Relaxed structures from a DFT study of an N vacancy near the interface of Si2N2O on Si(001)

They can include metastable forms and reference structures, such as a clean host or a free molecule. Learned potentials proposed many of the starting structures, and made any amorphous part.

A periodic cell (H8N49O25Si161, charge -3), relaxed in r2SCAN:
243
Lattice="11.5491 0 0 0 11.5491 0 -0.0578 0.2343 28.0609" pbc="T T T"
O 7.347 7.549 0.098
N 11.291 0.219 0.181
Si 6.511 0.011 0.699
Si 1.378 0.201 0.849
Si 9.516 3.958 0.789
Si 2.583 3.853 0.897
Si 1.379 7.682 0.937
Si 5.898 7.702 0.897
Si 9.677 0.116 1.004
Si 10.502 7.815 1.005
Si 5.016 3.879 1.114
Si 1.891 9.731 2.046
Si 5.782 1.882 2.127
Si 9.665 5.904 2.13
Si 5.954 9.712 2.114
Si 1.854 2.046 2.245
Si 9.563 2.086 2.262
Si 1.948 5.813 2.262
Si 5.71 5.82 2.259
Si 9.757 9.684 2.257
Si 3.895 9.749 3.386
Si 3.84 1.883 3.519
Si 7.719 5.887 3.507
Si 7.639 2.033 3.58
Si 11.506 2.089 3.615
Si 0.006 5.79 3.582
Si 3.825 5.932 3.644
Si 0.1 9.747 3.621
Si 7.792 9.65 3.575
Si 7.719 0.072 4.906
Si 3.855 3.891 4.852
Si 7.699 3.969 4.906
Si 0.012 7.765 4.921
Si 3.878 7.876 4.908
Si 3.854 11.57 4.912
Si 0.025 0.128 4.952
Si 11.525 3.949 5.01
Si 7.718 7.756 4.955
Si 5.76 3.944 6.245
Si 1.947 0.081 6.299
Si 5.788 0.066 6.266
Si 9.63 0.087 6.291
Si 1.957 3.91 6.264
Si 9.589 3.937 6.314
Si 1.945 7.799 6.276
Si 5.78 7.81 6.303
Si 9.646 7.78 6.311
Si 1.945 2.011 7.647
Si 5.78 2.018 7.607
Si 1.953 5.841 7.608
Si 5.752 5.849 7.632
Si 9.612 2.01 7.656
Si 9.615 5.849 7.668
Si 1.92 9.712 7.654
Si 5.785 9.727 7.665
Si 9.62 9.718 7.659
Si 0.005 2.015 8.998
Si 3.869 2.033 8.996
Si 7.682 2.012 9.008
Si 0.025 5.817 8.981
Si 3.836 5.825 9.012
Si 7.674 5.833 9.011
Si 0.003 9.713 9.02
Si 3.851 9.727 9.02
Si 7.696 9.734 9.035
Si 0.015 7.741 10.323
Si 3.84 7.763 10.33
Si 7.671 7.771 10.343
Si 0.006 0.109 10.372
Si 3.853 0.132 10.368
Si 7.68 0.122 10.403
Si 0.01 3.916 10.4
Si 3.83 3.913 10.42
Si 7.681 3.91 10.409
Si 9.627 7.734 11.639
Si 9.629 0.114 11.723
Si 1.933 0.177 11.727
Si 5.741 7.729 11.693
Si 1.928 7.769 11.691
Si 5.749 0.135 11.761
Si 1.909 3.908 11.81
Si 5.751 3.885 11.781
Si 9.627 3.897 11.758
Si 9.63 9.663 12.947
Si 5.705 9.68 12.976
Si 1.914 9.752 12.955
Si 5.761 5.82 13.107
Si 1.936 5.877 13.109
Si 9.588 5.861 13.06
Si 5.731 2.014 13.244
Si 9.667 1.989 13.174
Si 1.899 2.008 13.262
Si 7.669 9.544 14.209
Si 3.784 9.7 14.342
Si 0.005 9.825 14.283
Si 11.509 5.988 14.393
Si 7.74 1.944 14.53
Si 3.862 5.809 14.509
Si 7.687 5.778 14.476
Si -0.027 2.042 14.701
Si 3.8 1.993 14.712
Si 7.655 11.376 15.588
Si 3.783 7.808 15.723
Si 7.595 7.75 15.736
Si -0.022 7.994 15.667
Si 7.825 3.889 15.908
Si 0.008 4.181 15.853
Si 3.797 11.45 15.91
Si 11.437 11.492 15.944
Si 3.806 4.012 16.077
Si 9.556 8.223 16.907
Si 5.844 10.682 16.882
Si 1.854 7.866 17.077
Si 5.648 8.18 17.068
Si 5.886 3.661 17.206
Si 9.358 11.115 17.155
Si 9.74 4.427 17.318
Si 1.807 4.649 17.314
Si 1.824 11.1 17.252
O 9.263 1.007 17.994
N 1.682 6.307 18.035
N 1.904 9.443 17.994
N 9.092 9.593 18.064
N 6.06 2.182 18.261
H 10.074 3.368 18.299
O 5.311 7.261 18.443
O 1.52 3.507 18.49
Si 9.763 6.587 18.466
N 1.919 0.647 18.614
N 6.29 4.684 18.621
Si 6.136 0.481 18.71
N 8.254 7.156 19.105
Si 1.721 2.2 19.412
Si 5.488 5.966 19.422
Si 8.821 1.451 19.473
Si 6.614 3.254 19.494
Si 8.293 8.851 19.483
N 4.842 11.194 19.597
Si 3.304 0.33 19.713
Si 1.104 6.557 19.678
N 11.012 7.055 19.655
Si 1.657 9.449 19.695
N 7.475 0.466 19.871
H 7.906 6.673 19.928
N 3.36 2.034 19.98
N 8.214 3.008 19.954
N 4.094 5.126 20.002
O 6.807 9.373 19.957
O 0.082 9.658 20.056
O 10.094 1.158 20.432
N 2.1 7.902 20.351
N 2.526 10.617 20.625
Si 4.099 3.401 20.669
Si 10.839 8.403 20.737
Si 5.489 9.995 20.749
O 5.694 3.115 20.843
N 1.318 5.309 20.773
O 6.256 6.454 20.838
N 0.776 2.49 20.91
N 9.221 8.801 20.953
Si 2.975 5.46 21.24
N 4.718 8.569 21.447
Si 7.457 0.332 21.586
Si 10.817 2.07 21.565
Si 8.398 3.263 21.666
O 10.009 3.495 21.762
Si 1.306 3.897 21.774
Si 3.064 8.107 21.821
N 3.024 3.867 21.868
N 5.991 11.127 21.983
H 7.666 4.441 22.109
Si 5.895 7.423 22.122
O -0.045 8.182 22.207
Si 2.397 10.751 22.299
N 8.668 10.977 22.352
N 7.998 1.773 22.475
N 3.041 6.556 22.524
Si 8.668 9.293 22.494
N 7.168 8.437 22.766
O 1.026 11.386 22.814
O 3.584 11.671 22.81
N 2.564 9.227 22.995
Si 5.122 0.308 23.238
N 10.711 1.421 23.178
N 5.106 2.025 23.35
Si 9.101 0.731 23.403
H 5.972 2.542 23.407
N 0.738 4.257 23.396
N 5.363 6.348 23.477
H 6.831 8.701 23.693
Si 11.083 8.078 23.773
Si 0.752 1.055 23.857
N 2.118 2.104 23.884
O 7.911 6.016 23.907
N 9.724 9.149 23.928
Si 3.748 5.93 24.003
N 10.501 6.508 23.972
Si 3.787 2.554 24.276
N 3.42 4.273 24.444
Si 11.292 5.098 24.432
Si 1.798 3.64 24.648
Si 6.49 5.972 24.66
Si 2.194 9.343 24.66
N 5.486 11.361 24.819
Si 9.183 5.947 24.861
N 0.873 8.201 24.864
H 1.787 10.689 24.938
N 8.521 11.621 24.917
N 9.851 4.371 25.067
H 5.409 10.399 25.118
Si 9.18 10.074 25.287
O 0.464 0.635 25.39
O 6.477 4.52 25.361
N 3.222 6.773 25.412
O 3.459 9.284 25.742
N 0.731 5.472 25.83
O 6.405 7.173 25.765
N 4.009 1.953 25.899
Si 1.523 6.953 25.881
Si 5.382 0.978 26.081
O 8.019 9.234 26.069
N 6.816 1.992 26.18
N 1.465 3.082 26.248
O 8.881 6.728 26.253
O 10.353 10.495 26.328
Si 8.229 1.031 26.395
N 9.772 1.783 26.372
Si 9.751 3.479 26.52
Si 10.94 0.488 26.561
Si 7.67 7.756 26.605
Si 6.799 3.642 26.723
Si 3.549 7.935 26.667
Si 2.779 2.237 27.112
Si 0.878 4.35 27.256
N 8.336 3.929 27.439
N 1.988 7.653 27.388
O 5.421 11.675 27.477
O 2.274 0.712 27.593
O 5.573 4.107 27.645
N 10.812 4.059 27.743
H 10.014 8.184 27.659
O 4.705 8.018 27.759
N 8.113 0.322 28.017

A periodic cell (H8N49O25Si161, charge -2, net moment 1 μB), relaxed in r2SCAN:
243
Lattice="11.5491 0 0 0 11.5491 0 -0.0578 0.2343 28.0609" pbc="T T T"
O 7.348 7.552 0.1
N 11.293 0.218 0.183
Si 6.513 0.008 0.695
Si 1.38 0.2 0.849
Si 9.517 3.959 0.786
Si 2.58 3.847 0.895
Si 1.379 7.683 0.936
Si 5.898 7.701 0.894
Si 9.679 0.116 1.001
Si 10.499 7.816 1.006
Si 5.018 3.877 1.115
Si 1.891 9.73 2.048
Si 5.782 1.876 2.125
Si 9.661 5.905 2.132
Si 5.955 9.71 2.115
Si 1.854 2.044 2.248
Si 9.562 2.086 2.262
Si 1.943 5.814 2.265
Si 5.709 5.82 2.258
Si 9.759 9.685 2.259
Si 3.894 9.748 3.389
Si 3.84 1.878 3.517
Si 7.715 5.886 3.512
Si 7.638 2.032 3.579
Si 11.504 2.091 3.617
Si 0.002 5.789 3.585
Si 3.823 5.93 3.642
Si 7.792 9.647 3.576
Si 0.1 9.745 3.623
Si 3.854 3.887 4.847
Si 0.023 0.127 4.949
Si 7.718 0.07 4.904
Si 7.697 3.966 4.907
Si 0.009 7.764 4.921
Si 3.876 7.874 4.906
Si 3.853 11.569 4.913
Si 11.523 3.949 5.012
Si 7.716 7.756 4.958
Si 5.757 3.943 6.243
Si 1.944 0.079 6.298
Si 5.787 0.062 6.266
Si 9.629 0.086 6.29
Si 1.957 3.907 6.261
Si 9.587 3.937 6.315
Si 1.944 7.797 6.275
Si 5.776 7.81 6.302
Si 9.644 7.78 6.314
Si 1.944 2.01 7.646
Si 5.779 2.017 7.606
Si 1.954 5.836 7.607
Si 5.75 5.847 7.633
Si 9.609 2.009 7.656
Si 9.613 5.847 7.672
Si 1.916 9.709 7.655
Si 5.784 9.727 7.668
Si 9.619 9.718 7.665
Si 0.003 2.013 8.995
Si 3.866 2.031 8.994
Si 7.68 2.012 9.006
Si 0.026 5.812 8.98
Si 3.836 5.824 9.012
Si 7.672 5.833 9.013
Si 0.002 9.71 9.023
Si 3.848 9.727 9.02
Si 7.693 9.733 9.039
Si 0.015 7.735 10.32
Si 3.838 7.763 10.329
Si 7.67 7.77 10.343
Si 0.003 0.108 10.369
Si 3.851 0.133 10.369
Si 7.677 0.124 10.403
Si 0.009 3.911 10.398
Si 3.83 3.912 10.418
Si 7.679 3.908 10.409
Si 9.627 7.731 11.637
Si 9.628 0.113 11.724
Si 1.929 0.175 11.727
Si 5.74 7.73 11.694
Si 1.928 7.767 11.691
Si 5.746 0.134 11.766
Si 1.907 3.905 11.812
Si 5.749 3.885 11.785
Si 9.626 3.897 11.759
Si 9.631 9.66 12.945
Si 1.913 9.75 12.954
Si 5.704 9.678 12.978
Si 5.76 5.821 13.108
Si 1.932 5.878 13.11
Si 9.586 5.861 13.059
Si 5.73 2.014 13.25
Si 9.666 1.987 13.176
Si 1.898 2.006 13.263
Si 7.671 9.541 14.205
Si 3.782 9.7 14.338
Si 0.004 9.827 14.281
Si 11.505 5.992 14.392
Si 7.74 1.941 14.529
Si 3.861 5.808 14.505
Si 7.686 5.777 14.473
Si -0.027 2.042 14.698
Si 3.797 1.991 14.71
Si 7.657 11.369 15.588
Si 7.598 7.749 15.735
Si 3.78 7.806 15.721
Si -0.022 7.997 15.668
Si 7.824 3.888 15.908
Si 0.005 4.187 15.852
Si 3.796 11.446 15.91
Si 11.437 11.493 15.944
Si 3.806 4.011 16.077
Si 9.555 8.223 16.91
Si 5.844 10.685 16.886
Si 1.853 7.867 17.081
Si 5.648 8.175 17.065
Si 5.887 3.666 17.212
Si 9.358 11.117 17.16
Si 9.739 4.424 17.323
Si 1.804 4.647 17.32
Si 1.824 11.1 17.257
O 9.262 1.01 17.991
N 1.682 6.307 18.031
N 1.904 9.443 17.992
N 9.094 9.593 18.061
N 6.061 2.186 18.257
H 10.079 3.36 18.294
O 5.312 7.263 18.439
O 1.513 3.502 18.485
Si 9.764 6.586 18.468
N 1.92 0.648 18.612
N 6.291 4.688 18.619
Si 6.137 0.485 18.714
N 8.254 7.157 19.102
Si 1.72 2.199 19.415
Si 5.488 5.968 19.425
Si 8.823 1.453 19.474
Si 6.617 3.257 19.494
Si 8.293 8.852 19.485
N 4.843 11.195 19.593
Si 3.305 0.331 19.714
Si 1.105 6.558 19.68
N 11.012 7.054 19.652
Si 1.656 9.449 19.696
N 7.477 0.469 19.869
H 7.904 6.674 19.924
O 6.806 9.374 19.949
N 3.361 2.036 19.976
N 8.217 3.011 19.952
N 4.093 5.128 20
O 0.08 9.656 20.05
N 2.101 7.903 20.348
O 10.098 1.159 20.429
N 2.525 10.618 20.622
Si 4.1 3.402 20.669
Si 10.839 8.404 20.737
Si 5.49 9.995 20.749
O 5.695 3.116 20.841
N 1.32 5.308 20.77
O 6.258 6.456 20.837
N 0.778 2.489 20.91
N 9.222 8.802 20.952
Si 2.976 5.461 21.24
N 4.719 8.568 21.444
Si 7.459 0.333 21.586
Si 10.818 2.069 21.566
Si 8.401 3.265 21.666
O 10.012 3.495 21.76
Si 1.306 3.896 21.775
Si 3.066 8.107 21.822
N 3.025 3.867 21.867
N 5.993 11.128 21.98
H 7.669 4.444 22.108
Si 5.896 7.424 22.123
O -0.044 8.183 22.206
Si 2.399 10.752 22.298
N 8.669 10.978 22.351
N 8.001 1.775 22.473
N 3.041 6.557 22.523
Si 8.669 9.294 22.495
N 7.168 8.44 22.765
O 1.027 11.386 22.814
O 3.586 11.678 22.799
N 2.569 9.229 22.995
Si 5.122 0.311 23.235
N 10.713 1.421 23.178
N 5.108 2.028 23.35
Si 9.103 0.732 23.403
H 5.976 2.542 23.415
N 0.739 4.256 23.397
N 5.363 6.35 23.478
H 6.828 8.706 23.69
Si 11.085 8.079 23.773
Si 0.754 1.055 23.857
N 2.121 2.104 23.886
O 7.912 6.019 23.909
N 9.725 9.15 23.929
Si 3.749 5.931 24.003
N 10.502 6.509 23.973
Si 3.79 2.556 24.276
N 3.421 4.274 24.444
Si 11.292 5.098 24.431
Si 1.8 3.641 24.647
Si 6.491 5.974 24.662
Si 2.196 9.345 24.66
N 5.484 11.363 24.817
Si 9.184 5.95 24.863
N 0.874 8.203 24.863
H 1.792 10.692 24.937
N 8.523 11.623 24.918
N 9.851 4.372 25.069
H 5.422 10.399 25.112
Si 9.181 10.075 25.287
O 0.468 0.637 25.392
O 6.478 4.522 25.364
N 3.222 6.774 25.414
O 3.459 9.285 25.745
N 0.732 5.472 25.832
O 6.404 7.176 25.767
N 4.013 1.957 25.902
Si 1.523 6.954 25.879
Si 5.383 0.977 26.081
O 8.02 9.238 26.073
N 6.818 1.992 26.184
N 1.467 3.082 26.249
O 8.882 6.731 26.255
O 10.354 10.496 26.33
Si 8.231 1.032 26.395
N 9.774 1.784 26.378
Si 9.752 3.481 26.521
Si 10.942 0.488 26.561
Si 7.67 7.759 26.605
Si 6.799 3.643 26.724
Si 3.548 7.935 26.668
Si 2.78 2.235 27.108
Si 0.88 4.35 27.253
N 8.336 3.931 27.443
N 1.985 7.653 27.389
O 5.423 11.671 27.476
O 2.28 0.713 27.598
O 5.574 4.107 27.648
N 10.814 4.062 27.746
H 10.014 8.183 27.66
O 4.7 8.015 27.766
N 8.115 0.322 28.02

A periodic cell (H8N49O25Si161, charge -1), relaxed in r2SCAN:
243
Lattice="11.5491 0 0 0 11.5491 0 -0.0578 0.2343 28.0609" pbc="T T T"
O 7.355 7.543 0.116
N 11.3 0.228 0.192
Si 4.414 3.192 0.546
Si 6.499 11.476 0.669
Si 9.491 3.967 0.787
Si 1.373 0.242 0.877
Si 5.897 7.59 0.932
Si 1.35 7.748 0.912
Si 9.673 0.125 1.002
Si 10.47 7.834 1.007
Si 2.322 4.168 1.153
Si 5.644 1.815 2.034
Si 5.728 5.607 2.12
Si 9.619 5.929 2.139
Si 5.952 9.643 2.09
Si 1.885 9.775 2.073
Si 1.781 2.114 2.269
Si 9.511 2.1 2.254
Si 9.744 9.703 2.27
Si 1.918 6.036 2.433
Si 3.903 9.755 3.39
Si 3.785 1.895 3.528
Si 7.535 2.108 3.498
Si 7.628 5.949 3.477
Si 11.435 2.11 3.636
Si 11.475 5.841 3.642
Si 3.941 5.953 3.604
Si 7.765 9.675 3.576
Si 0.081 9.765 3.636
Si 7.661 0.133 4.848
Si 3.84 3.923 4.829
Si 7.667 4.022 4.864
Si 3.887 7.878 4.902
Si 3.812 11.58 4.911
Si 11.537 0.147 4.96
Si 11.496 3.97 5.027
Si 7.712 7.788 4.96
Si 11.532 7.81 4.966
Si 5.744 3.969 6.227
Si 1.914 0.091 6.304
Si 5.757 0.093 6.25
Si 9.572 0.124 6.266
Si 1.948 3.926 6.252
Si 9.544 3.96 6.301
Si 1.949 7.81 6.275
Si 5.776 7.841 6.308
Si 9.614 7.817 6.339
Si 1.93 2.029 7.641
Si 5.762 2.045 7.596
Si 9.584 2.035 7.649
Si 1.944 5.849 7.608
Si 5.739 5.867 7.628
Si 9.593 5.864 7.672
Si 1.9 9.721 7.661
Si 5.769 9.76 7.666
Si 9.589 9.761 7.669
Si -0.015 2.029 8.983
Si 3.852 2.049 8.988
Si 7.66 2.031 9.002
Si 0.013 5.823 8.972
Si 3.829 5.84 9.009
Si 7.657 5.849 9.016
Si -0.018 9.733 9.02
Si 3.835 9.75 9.02
Si 7.67 9.76 9.046
Si 0.001 7.749 10.307
Si 3.83 7.78 10.323
Si 7.656 7.788 10.341
Si -0.007 0.128 10.363
Si 7.665 0.147 10.407
Si 3.842 0.155 10.368
Si -0.002 3.922 10.391
Si 3.822 3.928 10.414
Si 7.667 3.922 10.409
Si 9.618 7.742 11.631
Si 9.622 0.125 11.725
Si 1.919 0.188 11.725
Si 5.729 7.744 11.695
Si 1.917 7.78 11.68
Si 5.733 0.147 11.774
Si 1.897 3.916 11.811
Si 5.739 3.897 11.79
Si 9.618 3.908 11.761
Si 9.632 9.669 12.942
Si 1.908 9.758 12.948
Si 5.7 9.689 12.983
Si 5.753 5.833 13.109
Si 1.923 5.891 13.106
Si 9.581 5.873 13.057
Si 9.664 1.995 13.179
Si 1.894 2.015 13.263
Si 5.725 2.026 13.258
Si 7.674 9.547 14.199
Si 3.773 9.705 14.337
Si 0.006 9.831 14.279
Si 11.499 6 14.39
Si 7.74 1.946 14.527
Si 3.853 5.815 14.501
Si 7.683 5.784 14.467
Si -0.027 2.047 14.696
Si 3.791 1.993 14.71
Si 7.664 11.37 15.587
Si 3.775 7.81 15.722
Si 7.605 7.754 15.733
Si -0.013 8.004 15.671
Si 7.824 3.894 15.902
Si 0.007 4.197 15.851
Si 3.793 11.445 15.913
Si 11.444 11.494 15.945
Si 3.806 4.014 16.078
Si 9.564 8.221 16.912
Si 5.847 10.689 16.881
Si 1.857 7.864 17.097
Si 5.652 8.173 17.061
Si 5.891 3.673 17.213
Si 9.367 11.117 17.162
Si 9.742 4.421 17.322
Si 1.804 4.642 17.332
Si 1.825 11.097 17.274
O 9.285 1.013 17.985
N 1.691 6.299 18.04
N 1.906 9.439 18.005
N 9.108 9.59 18.057
N 6.074 2.19 18.247
H 10.086 3.35 18.282
O 5.315 7.263 18.432
O 1.508 3.491 18.487
Si 9.777 6.579 18.468
N 1.921 0.644 18.625
N 6.301 4.694 18.612
Si 6.147 0.487 18.707
N 8.267 7.15 19.094
Si 1.726 2.196 19.43
Si 5.493 5.969 19.424
Si 8.842 1.455 19.469
Si 6.636 3.261 19.486
Si 8.306 8.845 19.482
N 4.846 11.186 19.571
Si 3.311 0.326 19.721
Si 1.119 6.54 19.699
N 11.025 7.037 19.652
Si 1.667 9.441 19.715
N 7.496 0.465 19.852
N 8.234 3.012 19.948
H 7.912 6.668 19.915
O 6.813 9.362 19.927
N 3.372 2.033 19.977
N 4.103 5.123 20.001
O 0.091 9.642 20.07
O 10.115 1.162 20.427
N 2.112 7.892 20.36
N 2.536 10.616 20.64
Si 4.119 3.396 20.67
Si 10.848 8.383 20.743
Si 5.495 9.982 20.726
O 5.716 3.117 20.829
N 1.339 5.29 20.791
O 6.268 6.46 20.828
N 0.798 2.48 20.933
N 9.231 8.79 20.949
Si 2.996 5.453 21.254
N 4.726 8.565 21.443
Si 7.479 0.318 21.57
Si 10.83 2.067 21.576
Si 8.412 3.257 21.668
O 10.023 3.492 21.769
Si 1.339 3.876 21.813
Si 3.076 8.101 21.838
N 3.06 3.859 21.884
N 6.005 11.117 21.937
H 7.675 4.432 22.115
Si 5.91 7.424 22.119
O -0.041 8.134 22.209
Si 2.405 10.749 22.321
N 8.683 10.965 22.35
N 8.012 1.759 22.463
N 3.064 6.549 22.537
Si 8.687 9.282 22.497
N 7.184 8.434 22.761
O 1.048 11.404 22.846
O 3.594 11.669 22.83
N 2.562 9.22 23.012
Si 5.151 0.3 23.191
N 10.717 1.419 23.189
N 5.11 2.016 23.281
H 5.967 2.547 23.343
Si 9.111 0.72 23.403
N 0.783 4.251 23.431
N 5.391 6.352 23.476
H 6.871 8.652 23.707
Si 11.1 8.042 23.78
Si 0.762 1.082 23.875
N 2.101 2.15 23.921
O 7.943 6.042 23.906
N 9.749 9.128 23.927
Si 3.788 5.92 24.011
N 10.525 6.479 24.014
Si 3.784 2.531 24.208
Si 11.294 5.051 24.436
N 3.483 4.261 24.465
Si 6.521 5.984 24.659
Si 2.182 9.312 24.683
N 5.592 11.323 24.736
Si 1.851 3.705 24.761
Si 9.193 5.935 24.884
N 0.892 8.13 24.871
N 8.554 11.601 24.922
H 5.748 10.358 24.98
H 1.7 10.631 24.972
N 9.849 4.348 25.08
O 6.535 4.528 25.349
Si 9.218 10.056 25.29
O 0.5 0.7 25.428
N 3.253 6.746 25.432
N 4.045 1.813 25.781
N 0.827 5.342 25.819
O 6.424 7.184 25.765
O 3.434 9.267 25.774
Si 1.558 6.887 25.881
Si 5.451 0.903 26.008
O 8.063 9.221 26.087
N 6.84 1.969 26.157
O 8.89 6.705 26.28
O 10.405 10.489 26.316
Si 8.245 1.01 26.394
N 9.777 1.772 26.391
N 1.673 3.074 26.406
Si 9.725 3.464 26.53
Si 10.956 0.489 26.569
Si 7.684 7.749 26.628
Si 6.775 3.62 26.702
Si 3.56 7.915 26.689
Si 2.965 2.093 27.08
Si 0.891 4.291 27.329
N 1.984 7.596 27.404
O 5.462 11.6 27.405
N 8.309 3.918 27.451
O 5.46 4.028 27.534
O 2.344 0.677 27.666
N 10.804 4.043 27.742
H 9.999 8.21 27.66
O 4.703 7.992 27.788
N 8.117 0.301 28.019

A periodic cell (H8N49O25Si161, net moment 1 μB), relaxed in r2SCAN:
243
Lattice="11.5491 0 0 0 11.5491 0 -0.0578 0.2343 28.0609" pbc="T T T"
O 7.353 7.554 0.096
N 11.302 0.225 0.187
Si 4.395 3.142 0.518
Si 6.505 11.49 0.655
Si 9.507 3.959 0.787
Si 1.371 0.24 0.869
Si 5.898 7.672 0.872
Si 1.349 7.756 0.896
Si 9.675 0.124 0.993
Si 10.472 7.84 0.995
Si 2.328 4.164 1.138
Si 5.647 1.809 2.053
Si 9.645 5.924 2.123
Si 5.944 9.674 2.108
Si 1.879 9.774 2.067
Si 1.781 2.11 2.264
Si 9.519 2.093 2.253
Si 5.725 5.847 2.285
Si 9.746 9.702 2.261
Si 1.898 6.031 2.41
Si 3.888 9.75 3.392
Si 3.779 1.876 3.53
Si 7.549 2.092 3.503
Si 7.711 5.921 3.525
Si 11.438 2.099 3.637
Si 11.477 5.829 3.647
Si 7.774 9.667 3.572
Si 0.079 9.759 3.633
Si 3.856 5.926 3.665
Si 7.662 0.119 4.856
Si 3.838 3.882 4.856
Si 7.672 3.985 4.891
Si 3.883 7.888 4.92
Si 3.809 11.567 4.92
Si -0.011 0.138 4.961
Si 11.497 3.956 5.029
Si 7.713 7.792 4.974
Si 11.532 7.804 4.962
Si 5.744 3.958 6.244
Si 1.909 0.081 6.309
Si 5.756 0.082 6.254
Si 9.576 0.115 6.27
Si 1.939 3.91 6.266
Si 9.554 3.946 6.316
Si 1.939 7.802 6.284
Si 5.775 7.828 6.318
Si 9.622 7.805 6.347
Si 5.762 2.031 7.606
Si 1.943 5.838 7.613
Si 5.738 5.857 7.639
Si 1.926 2.014 7.651
Si 9.584 2.02 7.659
Si 9.593 5.854 7.681
Si 1.899 9.714 7.669
Si 5.768 9.752 7.672
Si 9.587 9.753 7.673
Si -0.017 2.017 8.992
Si 3.85 2.04 8.994
Si 7.66 2.021 9.009
Si 0.013 5.812 8.979
Si 3.825 5.832 9.015
Si 7.657 5.841 9.023
Si 3.833 9.74 9.025
Si 11.529 9.721 9.024
Si 7.67 9.751 9.051
Si -0.001 7.739 10.311
Si 3.828 7.771 10.327
Si 7.655 7.781 10.345
Si -0.01 0.116 10.368
Si 3.841 0.146 10.372
Si 7.663 0.138 10.412
Si -0.004 3.913 10.397
Si 3.82 3.918 10.418
Si 7.665 3.913 10.414
Si 9.616 7.734 11.633
Si 9.619 0.117 11.728
Si 1.917 0.179 11.728
Si 5.727 7.737 11.698
Si 1.915 7.772 11.683
Si 5.731 0.14 11.777
Si 1.895 3.908 11.814
Si 5.737 3.889 11.793
Si 9.616 3.9 11.764
Si 9.629 9.661 12.943
Si 1.906 9.75 12.949
Si 5.697 9.682 12.984
Si 5.752 5.826 13.111
Si 1.92 5.884 13.107
Si 9.578 5.866 13.058
Si 9.661 1.988 13.18
Si 1.891 2.007 13.264
Si 5.722 2.019 13.259
Si 7.67 9.539 14.198
Si 3.771 9.699 14.336
Si 0.003 9.826 14.278
Si 11.496 5.995 14.389
Si 7.738 1.94 14.527
Si 3.85 5.809 14.5
Si 7.68 5.777 14.468
Si -0.03 2.042 14.695
Si 3.788 1.988 14.709
Si 7.661 11.364 15.583
Si 7.601 7.748 15.732
Si 3.772 7.805 15.72
Si -0.017 7.999 15.67
Si 0.003 4.192 15.849
Si 7.823 3.888 15.902
Si 3.791 11.44 15.91
Si 11.44 11.49 15.942
Si 3.802 4.009 16.075
Si 9.559 8.216 16.908
Si 5.845 10.684 16.876
Si 1.854 7.861 17.093
Si 5.649 8.17 17.058
Si 5.887 3.669 17.208
Si 9.364 11.113 17.158
Si 9.739 4.415 17.322
Si 1.8 4.639 17.328
Si 1.822 11.093 17.268
O 9.282 1.01 17.979
N 1.688 6.297 18.034
N 1.903 9.437 17.999
N 9.104 9.586 18.052
N 6.069 2.188 18.242
H 10.087 3.344 18.28
O 5.31 7.263 18.429
O 1.504 3.49 18.483
Si 9.772 6.575 18.464
N 1.918 0.642 18.618
N 6.296 4.691 18.607
Si 6.145 0.486 18.7
N 8.262 7.147 19.091
Si 1.722 2.193 19.422
Si 5.489 5.967 19.417
Si 8.839 1.454 19.462
Si 6.632 3.259 19.48
Si 8.301 8.842 19.476
N 11.021 7.038 19.646
N 4.843 11.185 19.565
Si 3.31 0.326 19.712
Si 1.114 6.54 19.691
Si 1.664 9.442 19.709
N 7.492 0.463 19.846
N 8.23 3.011 19.94
H 7.908 6.665 19.913
O 6.808 9.359 19.924
N 3.368 2.032 19.972
N 4.098 5.122 19.994
O 0.09 9.645 20.068
O 10.109 1.161 20.424
N 2.108 7.891 20.354
N 2.537 10.616 20.634
Si 4.114 3.397 20.661
Si 10.844 8.384 20.734
Si 5.49 9.981 20.718
O 5.71 3.117 20.824
N 1.334 5.291 20.785
O 6.261 6.456 20.825
N 0.795 2.478 20.927
N 9.227 8.793 20.943
Si 2.991 5.453 21.246
N 4.721 8.567 21.442
Si 7.474 0.32 21.562
Si 10.825 2.068 21.566
Si 8.408 3.261 21.657
O 10.02 3.494 21.764
Si 1.334 3.877 21.8
Si 3.069 8.102 21.828
N 3.056 3.858 21.88
N 6.001 11.115 21.933
H 7.671 4.435 22.104
Si 5.906 7.425 22.111
O 11.501 8.131 22.202
Si 2.402 10.75 22.312
N 8.674 10.967 22.35
N 8.007 1.763 22.456
N 3.057 6.55 22.53
Si 8.68 9.283 22.488
N 7.182 8.429 22.758
O 1.045 11.409 22.836
O 3.59 11.659 22.846
N 2.547 9.219 23.002
Si 5.149 0.297 23.187
N 10.713 1.423 23.183
N 5.111 2.014 23.277
H 5.967 2.55 23.3
Si 9.107 0.727 23.392
N 0.78 4.248 23.425
N 5.384 6.352 23.472
H 6.858 8.664 23.696
Si 11.09 8.04 23.769
Si 0.757 1.085 23.863
N 2.103 2.148 23.917
O 7.929 6.018 23.91
N 9.744 9.13 23.922
Si 3.781 5.923 23.997
N 10.516 6.475 24.005
Si 3.785 2.54 24.188
Si 11.288 5.05 24.426
N 3.48 4.265 24.46
Si 1.85 3.703 24.744
Si 6.507 5.987 24.659
Si 2.162 9.316 24.666
N 5.598 11.332 24.738
Si 9.188 5.93 24.876
N 0.88 8.127 24.864
N 8.555 11.614 24.92
H 5.747 10.366 24.986
H 1.668 10.627 24.964
N 9.847 4.347 25.081
Si 9.22 10.066 25.277
O 0.498 0.711 25.422
O 6.5 4.549 25.388
N 3.246 6.748 25.422
N 4.051 1.83 25.775
N 0.821 5.343 25.815
O 6.421 7.204 25.752
O 3.419 9.28 25.758
Si 1.548 6.887 25.869
Si 5.454 0.915 26.001
O 8.065 9.238 26.085
N 6.837 1.986 26.174
O 8.888 6.709 26.271
O 10.405 10.494 26.311
Si 8.244 1.019 26.388
N 9.776 1.777 26.402
N 1.67 3.074 26.396
Si 9.728 3.468 26.53
Si 10.955 0.491 26.56
Si 7.689 7.761 26.601
Si 6.777 3.636 26.726
Si 3.545 7.926 26.66
Si 2.948 2.079 27.05
Si 0.893 4.294 27.314
N 1.981 7.599 27.394
O 5.456 11.615 27.407
N 8.317 3.929 27.461
O 5.502 4.062 27.627
H 9.997 8.202 27.648
O 2.345 0.673 27.659
N 10.813 4.042 27.744
O 4.692 8.01 27.763
N 8.115 0.302 28.016
